Relaxed structures from a DFT study of the Σ5 (210)[001] symmetric tilt grain boundary in θ-CuAl2

They can include metastable forms and reference structures, such as a clean host or a free molecule. Learned potentials proposed many of the starting structures, and made any amorphous part.

One form of the boundary (72 Al and 36 Cu atoms), relaxed in r2SCAN:
108
Lattice="4.7997 0 0 0 13.4195 0 0 0 24.1882" pbc="T T T"
Al 3.6 7.801 0.027
Al 3.6 4.634 0.428
Al 1.2 6.077 0.888
Cu 2.404 0.699 1.328
Cu 4.796 0.699 1.328
Al 1.2 2.955 1.272
Al 1.2 11.855 1.337
Al 1.2 8.64 1.695
Al 3.6 10.105 2.199
Al 3.6 6.935 2.601
Cu 0.001 4.726 2.693
Cu 2.399 4.726 2.693
Al 3.6 2.428 2.816
Al 3.6 12.641 3.051
Al 1.2 0.582 3.561
Al 1.2 10.941 3.847
Cu 0.029 8.701 3.922
Cu 2.371 8.701 3.922
Al 1.2 3.135 4.233
Al 1.2 6.356 4.368
Al 3.6 4.539 4.956
Al 3.6 10.428 5.269
Cu 2.423 12.614 5.318
Cu 4.777 12.614 5.318
Al 3.6 1.722 5.55
Al 3.6 7.629 5.652
Al 1.2 0.919 6.4
Al 1.2 8.432 6.502
Cu 0.023 5.905 6.733
Cu 2.377 5.905 6.733
Al 1.2 3.718 6.782
Al 1.2 11.248 7.095
Al 3.6 13.066 7.684
Al 3.6 9.845 7.818
Cu 2.429 1.991 8.129
Cu 4.771 1.991 8.129
Al 3.6 4.231 8.205
Al 3.6 7.292 8.49
Al 1.2 5.931 9.001
Al 1.2 9.138 9.236
Cu 2.401 11.436 9.358
Cu 4.798 11.436 9.358
Al 1.2 0.225 9.451
Al 1.2 3.395 9.853
Al 3.6 1.93 10.356
Al 3.6 5.145 10.714
Cu 0.004 7.409 10.723
Cu 2.396 7.409 10.723
Al 3.6 9.665 10.78
Al 3.6 12.786 11.164
Al 1.2 11.344 11.623
Al 1.2 1.092 12.024
Cu 0.001 3.355 12.073
Cu 2.399 3.355 12.073
Al 1.2 5.618 12.121
Al 1.2 8.785 12.522
Al 3.6 7.343 12.982
Al 3.6 1.564 13.431
Al 3.6 10.464 13.366
Cu 0.004 12.72 13.422
Cu 2.396 12.72 13.422
Al 3.6 4.779 13.789
Al 1.2 3.315 14.293
Al 1.2 6.485 14.695
Cu 2.401 8.693 14.787
Cu 4.798 8.693 14.787
Al 1.2 10.991 14.91
Al 1.2 0.778 15.145
Al 3.6 12.837 15.655
Al 3.6 2.479 15.941
Cu 2.429 4.718 16.017
Cu 4.771 4.718 16.017
Al 3.6 10.285 16.328
Al 3.6 7.063 16.462
Al 1.2 8.881 17.05
Cu 0.023 0.805 17.412
Cu 2.377 0.805 17.412
Al 1.2 2.991 17.364
Al 1.2 11.697 17.644
Al 1.2 5.79 17.746
Al 3.6 12.5 18.494
Al 3.6 4.987 18.596
Cu 2.423 7.515 18.827
Cu 4.777 7.515 18.827
Al 3.6 9.701 18.876
Al 3.6 2.171 19.189
Al 1.2 0.354 19.778
Al 1.2 3.575 19.912
Cu 0.029 11.428 20.223
Cu 2.371 11.428 20.223
Al 1.2 9.189 20.299
Al 1.2 6.128 20.584
Al 3.6 7.488 21.095
Al 3.6 4.281 21.33
Cu 0.001 1.983 21.452
Cu 2.399 1.983 21.452
Al 3.6 13.194 21.545
Al 3.6 10.025 21.947
Al 1.2 11.489 22.45
Cu 2.404 6.011 22.817
Cu 4.796 6.011 22.817
Al 1.2 8.274 22.809
Al 1.2 3.755 22.874
Al 1.2 0.633 23.258
Al 3.6 2.075 23.718
Al 3.6 12.328 24.118
Cu 2.401 10.065 24.167
Cu 4.799 10.065 24.167

One form of the boundary (72 Al and 36 Cu atoms), relaxed in r2SCAN:
108
Lattice="4.7997 0 0 0 13.4195 0 0 0 24.2726" pbc="T T T"
Al 3.6 0.193 0.009
Al 3.6 9.099 0.014
Al 3.6 5.958 0.431
Al 1.2 7.372 0.884
Al 1.2 4.208 1.338
Cu 0.001 1.949 1.435
Cu 2.399 1.949 1.435
Al 1.2 13.116 1.417
Al 1.2 9.937 1.695
Al 3.6 11.422 2.211
Al 3.6 8.241 2.548
Cu 0.002 5.993 2.706
Cu 2.398 5.993 2.706
Al 3.6 3.746 2.77
Al 3.6 0.532 3.192
Al 1.2 1.987 3.681
Cu 0.011 10.022 3.929
Cu 2.389 10.022 3.929
Al 1.2 12.271 3.957
Al 1.2 7.757 4.087
Al 1.2 4.578 4.481
Al 3.6 5.95 4.968
Al 3.6 2.854 5.291
Cu 2.408 0.577 5.447
Cu 4.792 0.577 5.447
Al 3.6 11.679 5.408
Al 3.6 8.526 5.458
Al 1.2 9.644 6.342
Al 1.2 2.422 6.743
Al 1.2 6.864 6.735
Cu 2.404 4.614 6.75
Cu 4.796 4.614 6.75
Al 1.2 12.219 6.831
Al 3.6 8.742 7.97
Cu 2.407 0.645 8.103
Cu 4.792 0.645 8.103
Al 3.6 2.909 8.24
Al 3.6 11.788 8.188
Al 3.6 6.091 8.46
Al 1.2 4.658 9.003
Al 1.2 7.876 9.32
Cu 0.01 10.113 9.612
Cu 2.39 10.113 9.612
Al 1.2 12.359 9.634
Al 1.2 2.072 9.855
Al 3.6 0.635 10.359
Al 3.6 3.845 10.743
Cu 0.003 6.094 10.742
Cu 2.397 6.094 10.742
Al 3.6 8.325 10.933
Al 3.6 11.519 11.333
Al 1.2 10.046 11.835
Cu 0.001 2.054 12.104
Cu 2.399 2.054 12.104
Al 1.2 13.227 12.145
Al 1.2 4.321 12.151
Al 1.2 7.461 12.567
Al 3.6 6.047 13.02
Al 3.6 9.211 13.474
Al 3.6 0.304 13.553
Cu 2.401 11.471 13.571
Cu 4.799 11.471 13.571
Al 3.6 3.483 13.831
Al 1.2 1.997 14.348
Al 1.2 5.179 14.684
Cu 2.402 7.426 14.842
Cu 4.798 7.426 14.842
Al 1.2 9.674 14.906
Al 1.2 12.887 15.328
Al 3.6 11.433 15.817
Al 3.6 1.149 16.093
Cu 2.411 3.398 16.066
Cu 4.789 3.398 16.066
Al 3.6 5.662 16.223
Al 3.6 8.841 16.618
Al 1.2 7.47 17.104
Al 1.2 10.566 17.428
Al 1.2 1.741 17.544
Al 1.2 4.893 17.594
Cu 0.008 12.842 17.584
Cu 2.392 12.842 17.584
Al 3.6 3.776 18.478
Al 3.6 6.556 18.871
Cu 0.004 8.806 18.886
Cu 2.396 8.806 18.886
Al 3.6 10.997 18.88
Al 3.6 1.201 18.967
Al 1.2 4.678 20.106
Cu 0.007 12.775 20.239
Cu 2.392 12.775 20.239
Al 1.2 1.631 20.324
Al 1.2 10.511 20.376
Al 1.2 7.328 20.596
Al 3.6 8.762 21.139
Al 3.6 5.543 21.456
Cu 2.41 3.306 21.748
Cu 4.789 3.306 21.748
Al 3.6 1.061 21.77
Al 3.6 11.348 21.991
Al 1.2 12.784 22.495
Cu 2.403 7.325 22.878
Cu 4.797 7.325 22.878
Al 1.2 9.575 22.879
Al 1.2 5.095 23.069
Al 1.2 1.9 23.469
Al 3.6 3.373 23.971
Cu 2.4 11.366 24.24
Cu 4.799 11.366 24.24

One form of the boundary (152 Al and 76 Cu atoms), relaxed in r2SCAN:
228
Lattice="9.5995 0 0 0 13.4195 0 0 0 25.338" pbc="T T T"
Al 0.387 2.02 0.313
Al 5.198 2.012 0.305
Al 5.209 12.254 0.633
Al 0.31 7.75 0.747
Al 5.128 7.771 0.709
Cu 3.952 9.99 0.716
Cu 6.358 10.004 0.717
Cu 8.762 9.989 0.733
Al 0.397 12.246 0.651
Cu 1.555 9.989 0.77
Al 0.266 4.571 1.247
Al 5.048 4.552 1.224
Al 7.461 5.921 1.679
Al 2.638 5.975 1.691
Cu 4.015 0.567 2.021
Cu 8.802 0.567 2.049
Al 2.744 2.819 1.993
Al 7.491 2.898 2.024
Al 2.816 11.808 2.012
Al 7.611 11.793 2.025
Cu 1.614 0.572 2.082
Cu 6.443 0.588 2.06
Al 7.564 8.563 2.44
Al 2.742 8.637 2.565
Al 5.146 9.959 2.943
Al 0.381 9.821 3.029
Al 0.304 2.396 3.201
Al 4.982 6.969 3.174
Al 5.177 2.264 3.34
Al 0.307 6.932 3.253
Cu 8.563 4.54 3.638
Cu 6.136 4.577 3.603
Cu 1.345 4.685 3.594
Al 0.527 12.4 3.725
Al 5.359 12.468 3.724
Al 3.762 4.566 3.773
Cu 2.637 6.68 4.25
Al 7.361 6.549 4.346
Al 3.083 0.432 4.444
Al 7.896 0.602 4.505
Al 7.754 10.837 4.454
Al 2.937 10.887 4.466
Cu 6.361 8.672 4.636
Cu 2.287 2.761 4.767
Cu 8.829 8.489 4.903
Cu 3.918 8.642 4.862
Cu 0.762 0.881 5.343
Cu 5.627 0.855 5.397
Al 9.329 3.131 5.624
Al 4.619 3.018 5.776
Al 9.49 6.052 5.81
Al 4.667 6.328 5.843
Al 0.711 10.127 6.023
Cu 4.293 12.311 6.073
Cu 9.095 12.299 6.054
Al 2.281 4.79 6.224
Al 6.971 4.666 6.289
Al 5.46 10.151 6.305
Al 2.126 7.767 6.501
Cu 3.062 10.119 6.776
Cu 7.945 10.111 6.768
Al 1.921 12.504 6.76
Al 6.75 12.515 6.767
Al 6.962 7.834 6.863
Al 6.905 2.125 7.134
Al 2.05 2.139 7.172
Al 4.481 0.768 7.677
Al 9.27 0.766 7.659
Cu 0.96 6.14 8.036
Al 9.318 3.903 8.108
Cu 3.34 6.121 8.074
Cu 5.736 6.14 8.096
Cu 8.153 6.092 8.091
Al 9.36 8.378 8.074
Al 4.536 3.942 8.191
Al 4.405 8.391 8.176
Al 4.364 11.511 8.502
Al 9.217 11.487 8.477
Al 1.988 10.068 8.981
Al 6.77 10.057 8.955
Al 2.022 13.256 9.335
Al 6.832 13.253 9.334
Cu 0.87 2.11 9.428
Cu 3.262 2.101 9.392
Cu 5.676 2.102 9.443
Cu 8.063 2.089 9.4
Al 2.101 4.366 9.465
Al 6.929 4.359 9.495
Al 2.118 7.521 9.839
Al 6.929 7.523 9.853
Al 4.513 6.079 10.338
Al 9.33 6.068 10.322
Al 4.447 9.224 10.719
Al 9.258 9.209 10.66
Cu 0.816 11.466 10.718
Cu 3.216 11.485 10.734
Cu 5.622 11.462 10.708
Cu 8.022 11.47 10.717
Al 4.436 0.299 10.752
Al 9.233 0.302 10.768
Al 4.461 3.503 11.159
Al 9.254 3.502 11.169
Al 2.044 2.037 11.639
Al 6.858 2.028 11.649
Al 2.07 5.21 12.004
Al 6.887 5.213 12.038
Cu 0.898 7.468 12.091
Cu 3.293 7.467 12.109
Cu 5.705 7.463 12.11
Cu 8.101 7.47 12.113
Al 2.053 9.714 12.138
Al 6.868 9.71 12.136
Al 1.988 12.881 12.463
Al 6.803 12.869 12.467
Al 4.401 11.407 12.974
Al 9.213 11.4 12.982
Al 4.391 1.165 13.302
Al 9.203 1.174 13.32
Cu 0.838 3.431 13.402
Cu 3.242 3.416 13.386
Cu 5.648 3.43 13.385
Cu 8.045 3.431 13.439
Al 4.472 5.649 13.378
Al 9.289 5.669 13.416
Al 9.333 8.849 13.916
Al 4.552 8.868 13.893
Al 2.138 7.499 14.348
Al 6.962 7.444 14.36
Al 1.989 1.627 14.694
Al 6.783 1.611 14.681
Al 2.109 10.522 14.693
Al 6.856 10.601 14.662
Cu 3.156 12.831 14.729
Cu 0.797 12.853 14.718
Cu 5.584 12.853 14.69
Cu 7.985 12.847 14.751
Al 2.036 4.856 15.109
Al 6.857 4.783 15.234
Al 4.453 3.46 15.612
Al 9.219 3.599 15.698
Al 4.618 6.451 15.843
Al 9.292 6.488 15.922
Al 9.295 11.024 15.87
Al 4.422 11.156 16.009
Cu 8.254 8.734 16.263
Cu 3.464 8.842 16.272
Cu 1.037 8.88 16.307
Al 4.24 0.951 16.393
Al 9.073 1.02 16.394
Al 5.838 8.853 16.442
Cu 6.962 6.739 16.919
Al 2.238 6.871 17.015
Al 6.662 2.532 17.135
Al 1.846 2.583 17.123
Al 6.516 12.987 17.113
Al 1.703 12.817 17.174
Cu 3.239 4.747 17.305
Cu 7.313 10.659 17.436
Cu 5.682 4.778 17.531
Cu 0.77 4.93 17.572
Cu 8.838 12.539 18.012
Cu 3.973 12.564 18.066
Al 0.271 10.289 18.293
Al 4.98 10.402 18.445
Al 4.932 7.092 18.512
Al 0.11 7.368 18.479
Cu 0.504 1.12 18.723
Cu 5.307 1.108 18.742
Al 8.888 3.293 18.692
Al 7.319 8.63 18.893
Al 4.14 3.269 18.974
Al 2.629 8.754 18.958
Al 7.473 5.653 19.17
Al 2.85 0.905 19.436
Al 7.678 0.916 19.429
Cu 1.654 3.309 19.437
Cu 6.537 3.301 19.445
Al 2.637 5.586 19.532
Al 2.695 11.294 19.803
Al 7.549 11.28 19.841
Al 0.329 12.653 20.328
Al 5.118 12.651 20.346
Al 0.24 5.042 20.743
Cu 6.26 7.298 20.743
Cu 8.64 7.28 20.705
Al 5.194 5.029 20.845
Cu 1.446 7.328 20.76
Cu 3.864 7.28 20.765
Al 0.282 9.517 20.777
Al 5.063 9.478 20.86
Al 0.382 1.933 21.146
Al 5.236 1.908 21.171
Al 2.83 3.362 21.624
Al 7.611 3.351 21.65
Al 2.767 0.167 22.003
Al 7.578 0.164 22.004
Al 7.499 9.053 22.134
Cu 1.537 11.331 22.069
Cu 3.923 11.317 22.112
Cu 6.338 11.319 22.061
Cu 8.729 11.309 22.097
Al 2.671 9.061 22.164
Al 2.671 5.896 22.522
Al 7.481 5.899 22.508
Al 5.087 7.34 23.007
Al 0.27 7.351 22.991
Al 0.341 4.21 23.329
Cu 6.384 1.935 23.403
Cu 1.578 1.95 23.386
Cu 3.978 1.957 23.377
Cu 8.783 1.954 23.387
Al 5.153 4.196 23.388
Al 0.366 13.118 23.437
Al 5.163 13.12 23.421
Al 0.346 9.918 23.838
Al 5.139 9.916 23.828
Al 2.741 11.392 24.318
Al 7.556 11.382 24.308
Al 2.713 8.207 24.707
Al 7.53 8.21 24.673
Al 2.732 3.709 24.805
Al 7.547 3.705 24.807
Cu 1.498 5.949 24.782
Cu 3.895 5.956 24.779
Cu 6.306 5.952 24.778
Cu 8.702 5.951 24.76
Al 7.611 0.538 25.132
Al 2.796 0.551 25.136

One form of the boundary (76 Al and 38 Cu atoms), relaxed in r2SCAN:
114
Lattice="4.7997 0 0 0 13.4195 0 0 0 25.4114" pbc="T T T"
Al 0.404 2.031 0.341
Al 0.346 7.792 0.719
Cu 1.571 10.027 0.74
Cu 3.97 10.021 0.732
Al 0.405 12.286 0.667
Al 0.309 4.566 1.289
Al 2.705 5.91 1.712
Al 2.805 11.824 2.042
Cu 1.632 0.616 2.111
Cu 4.004 0.592 2.073
Al 2.751 2.907 2.099
Al 2.773 8.589 2.454
Al 0.36 9.952 2.965
Al 0.271 6.9 3.165
Al 0.361 2.353 3.29
Cu 1.451 4.595 3.709
Cu 3.873 4.566 3.699
Al 0.52 12.471 3.751
Al 2.661 6.574 4.4
Al 3.016 0.507 4.485
Al 2.904 10.881 4.495
Cu 1.573 8.663 4.671
Cu 3.99 8.584 4.895
Cu 0.7 0.923 5.389
Al 0.094 3.274 5.666
Al 0.091 6.197 5.828
Cu 4.267 12.297 6.086
Al 2.467 4.596 6.274
Al 0.675 10.144 6.357
Cu 3.111 10.132 6.83
Al 1.899 12.555 6.766
Al 2.206 7.828 6.913
Al 2.044 2.08 7.192
Al 4.432 0.757 7.699
Cu 0.994 6.075 8.122
Cu 3.401 6.07 8.122
Al 4.514 3.866 8.186
Al 4.519 8.351 8.268
Al 4.373 11.518 8.562
Al 1.969 10.042 9.025
Cu 3.228 2.067 9.435
Al 1.996 13.225 9.371
Cu 0.84 2.073 9.48
Al 2.114 4.332 9.54
Al 2.136 7.494 9.905
Al 4.533 6.053 10.389
Al 4.408 0.279 10.813
Al 4.429 9.211 10.787
Cu 0.805 11.445 10.778
Cu 3.198 11.457 10.788
Al 4.432 3.471 11.206
Al 2.029 1.992 11.689
Al 2.059 5.198 12.066
Cu 0.879 7.457 12.168
Cu 3.274 7.456 12.174
Al 2.041 9.71 12.241
Al 1.991 12.845 12.536
Al 4.395 11.389 13.047
Al 4.394 1.133 13.373
Cu 0.83 3.398 13.438
Cu 3.229 3.393 13.446
Al 4.454 5.628 13.425
Al 4.49 8.853 13.995
Al 2.095 7.51 14.418
Al 1.994 1.595 14.747
Al 2.049 10.513 14.804
Cu 0.796 12.827 14.779
Cu 3.168 12.803 14.816
Al 2.026 4.831 15.16
Al 4.44 3.467 15.671
Al 4.528 6.519 15.87
Al 4.439 11.066 15.996
Cu 3.349 8.824 16.414
Cu 0.926 8.854 16.405
Al 4.28 0.948 16.457
Al 2.139 6.846 17.106
Al 1.895 2.538 17.2
Al 1.784 12.913 17.191
Cu 3.227 4.756 17.376
Cu 0.81 4.836 17.601
Cu 4.1 12.497 18.095
Al 4.706 10.145 18.371
Al 4.708 7.223 18.534
Cu 0.533 1.123 18.792
Al 2.333 8.823 18.98
Al 4.125 3.275 19.063
Al 2.9 0.865 19.472
Cu 1.688 3.288 19.535
Al 2.593 5.591 19.618
Al 2.756 11.34 19.898
Al 0.367 12.663 20.404
Cu 1.399 7.35 20.828
Cu 3.806 7.345 20.828
Al 0.286 9.554 20.892
Al 0.281 5.069 20.973
Al 0.427 1.901 21.268
Al 2.831 3.378 21.731
Al 2.804 0.194 22.077
Cu 1.572 11.353 22.141
Al 2.686 9.087 22.246
Cu 3.96 11.346 22.186
Al 2.664 5.926 22.611
Al 0.266 7.367 23.094
Cu 1.602 1.963 23.493
Cu 3.995 1.974 23.484
Al 0.371 4.208 23.493
Al 0.392 13.14 23.518
Al 0.368 9.949 23.912
Al 2.771 11.428 24.395
Al 2.741 8.222 24.772
Al 2.759 3.71 24.947
Cu 1.526 5.963 24.879
Cu 3.921 5.963 24.873
Al 2.809 0.575 25.242

The cleaved cell (72 Al and 36 Cu atoms), relaxed in r2SCAN:
108
Lattice="4.7997 0 0 0 13.4195 0 0 0 37.1882" pbc="T T F"
Al 1.201 0.157 7.284
Cu 0.011 6.049 7.263
Cu 2.39 6.049 7.263
Al 1.201 8.249 7.331
Al 1.201 3.88 7.392
Al 1.201 10.973 7.541
Al 3.601 9.902 8.153
Cu 0.004 1.974 8.479
Cu 2.398 1.974 8.479
Al 3.601 4.23 8.507
Al 3.601 13.207 8.611
Al 3.601 7.402 8.976
Al 1.201 6.009 9.505
Al 1.201 9.151 9.892
Cu 0.008 11.408 9.851
Cu 2.394 11.408 9.851
Al 1.201 0.276 10.087
Al 1.201 3.365 10.255
Al 3.601 1.94 10.752
Al 3.601 5.14 11.077
Cu 2.406 7.395 11.256
Cu 4.795 7.395 11.256
Al 3.601 9.642 11.265
Al 3.601 12.79 11.646
Al 1.201 11.366 12.126
Al 1.201 1.124 12.547
Cu 2.403 3.367 12.478
Cu 4.799 3.367 12.478
Al 1.201 5.609 12.595
Al 1.201 8.795 13.021
Al 3.601 7.353 13.5
Al 3.601 10.481 13.84
Al 3.601 1.595 13.884
Cu 0.002 12.74 13.909
Cu 2.4 12.74 13.909
Al 3.601 4.761 14.217
Al 1.201 3.329 14.717
Al 1.201 6.523 15.164
Cu 2.405 8.721 15.283
Cu 4.796 8.721 15.283
Al 1.201 11.01 15.401
Al 1.201 0.804 15.625
Al 3.601 12.857 16.14
Al 3.601 2.498 16.403
Cu 2.429 4.735 16.449
Cu 4.772 4.735 16.449
Al 3.601 10.316 16.822
Al 3.601 7.077 16.922
Al 1.201 8.91 17.537
Al 1.201 3.019 17.819
Cu 0.024 0.824 17.888
Cu 2.378 0.824 17.888
Al 1.201 11.727 18.148
Al 1.201 5.827 18.177
Al 3.601 5.017 19.04
Al 3.601 12.537 19.011
Cu 2.424 7.534 19.3
Cu 4.778 7.534 19.3
Al 3.601 9.729 19.369
Al 3.601 2.2 19.652
Al 1.201 0.368 20.266
Al 1.201 3.606 20.366
Cu 0.029 11.445 20.739
Cu 2.373 11.445 20.739
Al 1.201 9.208 20.785
Al 1.201 6.147 21.048
Al 3.601 7.514 21.563
Al 3.601 4.3 21.787
Cu 0.005 2.011 21.905
Cu 2.397 2.011 21.905
Al 3.601 13.233 22.024
Al 3.601 10.039 22.472
Al 1.201 11.471 22.971
Al 1.201 3.771 23.348
Cu 0 6.03 23.279
Cu 2.402 6.03 23.279
Al 1.201 8.305 23.304
Al 1.201 0.643 23.688
Al 3.601 2.086 24.167
Al 3.601 7.834 24.641
Al 3.601 12.319 24.593
Cu 0.003 10.077 24.71
Cu 2.399 10.077 24.71
Al 3.601 4.656 25.063
Al 1.201 6.08 25.543
Cu 0.006 0.685 25.932
Cu 2.396 0.685 25.932
Al 1.201 2.932 25.923
Al 1.201 11.85 26.111
Al 1.201 8.65 26.436
Al 3.601 10.075 26.934
Al 3.601 6.986 27.102
Al 3.601 2.441 27.296
Cu 2.408 4.698 27.338
Cu 4.793 4.698 27.338
Al 3.601 12.718 27.683
Al 1.201 0.692 28.212
Al 1.201 6.498 28.578
Cu 2.404 8.684 28.709
Cu 4.798 8.684 28.709
Al 1.201 10.939 28.681
Al 1.201 3.192 29.035
Al 3.601 4.263 29.647
Al 3.601 10.59 29.796
Al 3.601 1.539 29.857
Al 3.601 6.867 29.904
Cu 2.411 12.759 29.925
Cu 4.79 12.759 29.925

The cleaved cell (72 Al and 36 Cu atoms), relaxed in r2SCAN:
108
Lattice="4.7997 0 0 0 13.4195 0 0 0 37.1882" pbc="T T F"
Al 3.601 7.991 6.344
Cu 0.006 6.041 7.282
Cu 2.396 6.041 7.282
Al 1.201 8.355 7.347
Al 1.201 3.847 7.401
Al 1.201 11.308 7.76
Al 3.601 10.044 8.108
Cu 2.405 1.908 8.466
Cu 4.797 1.908 8.466
Al 3.601 4.159 8.5
Al 3.601 13.077 8.461
Al 3.601 7.424 9.047
Al 1.201 5.959 9.502
Al 1.201 0.207 9.885
Al 1.201 9.181 9.898
Cu 2.408 11.393 9.983
Cu 4.794 11.393 9.983
Al 1.201 3.308 10.233
Al 3.601 1.924 10.719
Al 3.601 5.116 11.096
Cu 0.002 7.38 11.248
Cu 2.4 7.38 11.248
Al 3.601 9.62 11.335
Al 3.601 12.816 11.674
Al 1.201 11.32 12.205
Al 1.201 1.059 12.454
Cu 0.002 3.328 12.464
Cu 2.399 3.328 12.464
Al 1.201 5.571 12.581
Al 1.201 8.751 13.045
Al 3.601 7.331 13.495
Al 3.601 1.566 13.862
Al 3.601 10.465 13.889
Cu 0.004 12.729 13.931
Cu 2.397 12.729 13.931
Al 3.601 4.728 14.203
Al 1.201 3.293 14.705
Al 1.201 6.477 15.151
Cu 2.404 8.678 15.298
Cu 4.798 8.678 15.298
Al 1.201 10.976 15.409
Al 1.201 0.779 15.631
Al 3.601 12.82 16.15
Al 3.601 2.465 16.405
Cu 2.428 4.701 16.443
Cu 4.773 4.701 16.443
Al 3.601 10.272 16.84
Al 3.601 7.037 16.929
Al 1.201 8.874 17.546
Al 1.201 2.975 17.798
Cu 0.023 0.783 17.89
Cu 2.378 0.783 17.89
Al 1.201 5.773 18.188
Al 1.201 11.68 18.156
Al 3.601 4.97 19.033
Al 3.601 12.483 19
Cu 2.423 7.493 19.298
Cu 4.778 7.493 19.298
Al 3.601 9.685 19.39
Al 3.601 2.164 19.642
Al 1.201 0.327 20.259
Al 1.201 3.562 20.349
Cu 0.029 11.41 20.745
Cu 2.373 11.41 20.745
Al 1.201 9.175 20.783
Al 1.201 6.11 21.039
Al 3.601 7.489 21.557
Al 3.601 4.267 21.779
Cu 0.004 1.968 21.89
Cu 2.398 1.968 21.89
Al 3.601 13.187 22.038
Al 3.601 10.002 22.483
Al 1.201 11.438 22.986
Al 1.201 3.755 23.299
Cu 2.404 6.019 23.257
Cu 4.797 6.019 23.257
Al 1.201 8.276 23.327
Al 1.201 0.621 23.694
Al 3.601 2.041 24.144
Al 3.601 12.281 24.607
Al 3.601 7.769 24.734
Cu 2.402 10.038 24.724
Cu 4.799 10.038 24.724
Al 3.601 4.611 24.983
Al 1.201 6.107 25.514
Cu 0 0.67 25.94
Cu 2.402 0.67 25.94
Al 1.201 2.91 25.853
Al 1.201 11.825 26.093
Al 1.201 8.633 26.469
Al 3.601 10.018 26.955
Cu 0.008 4.683 27.206
Cu 2.394 4.683 27.206
Al 3.601 2.472 27.29
Al 3.601 6.917 27.303
Al 3.601 12.669 27.686
Al 1.201 0.714 28.141
Al 1.201 6.367 28.727
Cu 0.005 8.618 28.722
Cu 2.397 8.618 28.722
Al 1.201 10.869 28.688
Al 1.201 3.334 29.08
Al 3.601 4.599 29.428
Al 3.601 1.645 29.841
Al 3.601 10.557 29.787
Cu 2.406 12.751 29.906
Cu 4.796 12.751 29.906
Al 1.201 1.281 30.845
